Relaxed structures: P63/mmc GaS(0001) on P-3m1 SnS2(0001)

1 cell of GaS(0001) on 1 of SnS2(0001), with [2-1-10] along [11-20]; the film is strained by +2.4% and +2.4% in the plane and −1.1% along its normal. The learned potential PET-MAD placed the film on the substrate, for up to three pairs of terminations. DFT then relaxed up to 6 Å on each side of the interface, with the rest of the substrate held and the rest of the film rigid, and the same atoms of each slab alone.

The interface (6 Ga, 14 S and 4 Sn atoms), relaxed in r2SCAN+rVV10:
24
Lattice="3.6639 0 0 -1.832 3.1731 0 0 0 57.6" pbc="T T F"
S 1.834 1.06 7
Sn 0.002 0.003 8.464
S 0 2.118 9.927
S 1.832 1.058 12.925
Sn 0 0 14.388
S 0 2.115 15.852
S 1.832 1.058 18.853
Sn 0 0 20.316
S 0 2.115 21.78
S 1.82 1.084 24.773
Sn -0.012 0.028 26.235
S -0.013 2.145 27.698
S -0.023 0.071 30.786
Ga -0.023 2.187 31.815
Ga -0.024 2.191 34.255
S -0.024 0.075 35.286
S -0.024 2.191 38.419
Ga -0.024 0.075 39.457
Ga -0.02 0.073 41.898
S -0.019 2.188 42.933
S -0.02 0.071 46.066
Ga -0.018 2.185 47.104
Ga -0.02 2.188 49.552
S -0.019 0.073 50.597

The strained slab of P63/mmc GaS(0001) alone (6 Ga and 6 S atoms), relaxed in r2SCAN+rVV10:
12
Lattice="3.6639 0 0 -1.832 3.1731 0 0 0 33.6" pbc="T T F"
S -0.025 0.082 6.902
Ga -0.026 2.197 7.935
Ga -0.026 2.197 10.377
S -0.026 0.082 11.41
S -0.026 2.198 14.543
Ga -0.026 0.082 15.581
Ga -0.022 0.08 18.022
S -0.022 2.195 19.058
S -0.022 0.077 22.191
Ga -0.02 2.192 23.228
Ga -0.022 2.195 25.676
S -0.021 0.08 26.721
